Relaxed surfaces of V4Li5B10F2 (R-3m)

Miller indices refer to the conventional cell with roughly a = 3.0 Å, c = 73.2 Å. A slab's termination, or an adsorbate's site, needn't be the most stable one. Unless it was free, the lattice is the bulk crystal's, which may come from another functional.

A (0001) slab (10 B, 2 F, 5 Li and 4 V atoms), relaxed in r2SCAN with the first 13 atoms held:
21
Lattice="2.9674 0 0 -1.4837 2.5698 0 0 0 37.3241" pbc="T T F"
Li 1.484 0.857 11.839
Li 0 0 14.757
B 1.484 0.857 16.346
B 0 1.713 16.347
V 0 0 17.891
B 1.484 0.857 19.374
B 0 1.713 19.374
V 0 0 20.889
B 1.484 0.857 22.401
B 0 1.713 22.401
V 0 0 23.913
B 1.484 0.857 25.428
B 0 1.713 25.428
Li 0 0 7.273
F 1.484 0.857 8.338
Li 0 1.713 9.556
F 0 0 10.611
V 0 0 26.92
B 1.484 0.857 28.455
B 0 1.713 28.455
Li 0 0 29.919

A (0001) slab (50 B, 10 F, 25 Li and 20 V atoms), relaxed in r2SCAN with the first 36 atoms held:
105
Lattice="2.9674 0 0 -1.4837 27.9926 0 0 0 26.3107" pbc="T T F"
B 0 13.288 11.026
F 0 3.96 11.337
F 1.484 1.542 11.452
B 1.484 13.629 11.812
B 0 20.206 11.762
V 0 15.36 11.995
V 1.484 21.907 11.958
Li 1.484 8.712 12.077
B 0 23.665 12.129
B 0 10.511 12.231
B 1.484 17.088 12.18
Li 0 5.694 12.452
Li 1.484 3.262 12.573
Li 0 0.83 12.694
B 1.484 24.005 12.915
B 1.484 10.852 13.017
B 0 17.429 12.966
Li 0 25.804 13.069
V 0 12.609 13.188
V 1.484 19.156 13.15
B 0 20.887 13.333
B 1.484 14.311 13.384
F 1.484 4.982 13.694
F 0 2.564 13.809
B 1.484 21.228 14.119
B 0 14.651 14.17
V 0 22.93 14.315
Li 0 9.735 14.435
V 1.484 16.382 14.353
B 0 18.11 14.538
B 1.484 24.687 14.487
B 1.484 11.534 14.588
Li 1.484 6.717 14.81
Li 0 4.284 14.931
Li 1.484 1.852 15.052
B 0 25.028 15.273
Li 1.484 6.937 7.182
Li 1.484 26.534 7.349
V 0 13.494 7.475
B 1.484 15.059 7.474
B 0 8.606 7.586
B 0 21.703 7.645
Li 0 3.942 7.873
B 1.484 8.994 8.042
Li 1.484 1.276 8.143
B 0 15.552 8.05
B 1.484 21.973 8.064
Li 0 23.805 8.393
V 0 10.518 8.611
B 1.484 12.265 8.557
V 1.484 17.144 8.571
B 0 18.798 8.622
F 1.484 3.148 8.989
F 0 0.769 9.262
B 1.484 19.235 9.257
B 0 12.616 9.417
Li 0 7.708 9.684
V 1.484 14.351 9.667
V 0 20.851 9.671
B 1.484 22.645 9.716
B 0 16.075 9.8
B 1.484 9.556 9.855
Li 1.484 4.733 10.159
Li 0 27.77 10.193
Li 0 2.294 10.335
B 0 22.98 10.539
B 1.484 16.408 10.611
B 0 9.828 10.665
Li 1.484 24.751 10.713
V 1.484 11.612 10.846
V 0 18.13 10.818
B 1.484 19.826 10.968
B 1.484 18.465 15.349
B 0 11.872 15.414
V 1.484 13.629 15.506
V 0 20.164 15.491
Li 1.484 26.792 15.504
F 0 6.091 15.696
B 0 15.342 15.746
B 1.484 21.883 15.691
F 1.484 3.381 16.082
B 0 22.212 16.498
B 1.484 15.7 16.559
V 1.484 23.903 16.637
V 0 17.417 16.693
Li 1.484 10.913 16.806
B 0 25.653 16.881
B 1.484 19.068 17.042
B 0 12.565 17.054
Li 0 3.023 17.275
Li 0 6.616 17.452
B 1.484 13.047 17.672
B 0 19.508 17.678
V 1.484 21.152 17.737
B 1.484 25.899 17.712
V 0 14.631 17.764
Li 0 27.644 17.919
B 0 22.735 18.247
B 1.484 16.305 18.282
F 1.484 6.469 18.362
B 0 16.57 18.74
F 0 3.963 18.753
B 1.484 23.21 18.826
V 0 24.783 18.827
Li 1.484 4.854 19.094

A (0 1 -1 14) slab (50 B, 10 F, 25 Li and 20 V atoms), relaxed in r2SCAN:
105
Lattice="2.9674 0 0 0 26.5808 0 0 0 26.8174" pbc="T T F"
V 0 17.117 7.333
B 1.484 15.636 7.554
B 1.484 21.63 7.738
Li 0 10.576 7.894
B 0 24.762 7.888
V 0 20.144 8.154
Li 1.484 2.764 8.349
F 1.484 9.368 8.302
B 0 15.215 8.27
B 1.484 18.408 8.294
B 1.484 24.552 8.38
Li 1.484 13.499 8.673
B 0 1.129 8.814
Li 0 8.055 8.79
V 0 22.872 8.934
F 1.484 6.783 9.241
B 0 18.14 9.198
B 1.484 0.839 9.348
B 1.484 21.213 9.362
Li 0 5.512 9.458
V 1.484 16.459 9.627
B 0 14.713 9.943
V 0 25.76 9.859
B 1.484 24.089 10.137
Li 1.484 10.018 10.188
B 0 20.955 10.163
V 1.484 19.27 10.51
F 0 8.724 10.653
Li 0 2.156 10.792
B 1.484 14.464 10.782
B 0 17.596 10.866
B 0 23.836 10.988
B 1.484 0.391 11.088
Li 1.484 7.355 11.083
Li 0 12.719 11.14
V 1.484 22.141 11.411
F 0 6.045 11.539
B 1.484 17.333 11.694
B 0 20.451 11.784
B 0 0.148 11.907
Li 1.484 4.755 11.921
V 0 15.672 12.089
V 1.484 24.986 12.274
B 1.484 13.952 12.432
Li 0 9.295 12.527
B 1.484 20.203 12.591
B 0 23.337 12.65
F 1.484 7.993 12.966
V 0 18.523 12.963
Li 1.484 1.378 13.2
B 0 13.701 13.263
B 1.484 16.817 13.339
Li 0 6.665 13.409
B 1.484 23.094 13.478
Li 1.484 11.952 13.617
B 0 26.21 13.554
F 1.484 5.338 13.852
V 0 21.388 13.855
B 0 16.574 14.167
B 1.484 19.708 14.227
Li 0 4.035 14.291
B 1.484 25.959 14.385
V 1.484 14.925 14.544
V 0 24.239 14.728
Li 1.484 8.575 14.896
B 0 13.182 14.911
B 0 19.46 15.033
B 1.484 22.578 15.123
F 0 7.285 15.278
V 1.484 17.77 15.406
Li 0 0.612 15.678
Li 1.484 5.975 15.735
B 1.484 12.939 15.729
B 0 16.075 15.83
Li 0 11.175 16.026
B 0 22.315 15.951
B 1.484 25.447 16.036
F 0 4.607 16.165
V 1.484 20.641 16.307
Li 1.484 3.312 16.63
B 1.484 15.822 16.68
B 0 18.956 16.655
B 0 25.198 16.874
V 0 14.151 16.958
V 1.484 23.452 17.191
Li 0 7.819 17.359
B 1.484 12.491 17.47
B 1.484 18.698 17.456
F 1.484 6.547 17.576
B 0 21.771 17.619
V 0 17.039 17.883
Li 0 5.275 18.027
B 0 12.201 18.004
Li 1.484 26.412 18.144
B 1.484 15.359 18.437
F 1.484 3.962 18.516
Li 1.484 10.566 18.468
B 1.484 21.503 18.524
B 0 24.696 18.548
V 0 19.767 18.663
Li 0 2.754 18.923
B 0 15.149 18.93
B 1.484 18.281 19.079
B 1.484 24.275 19.263
V 0 22.794 19.485
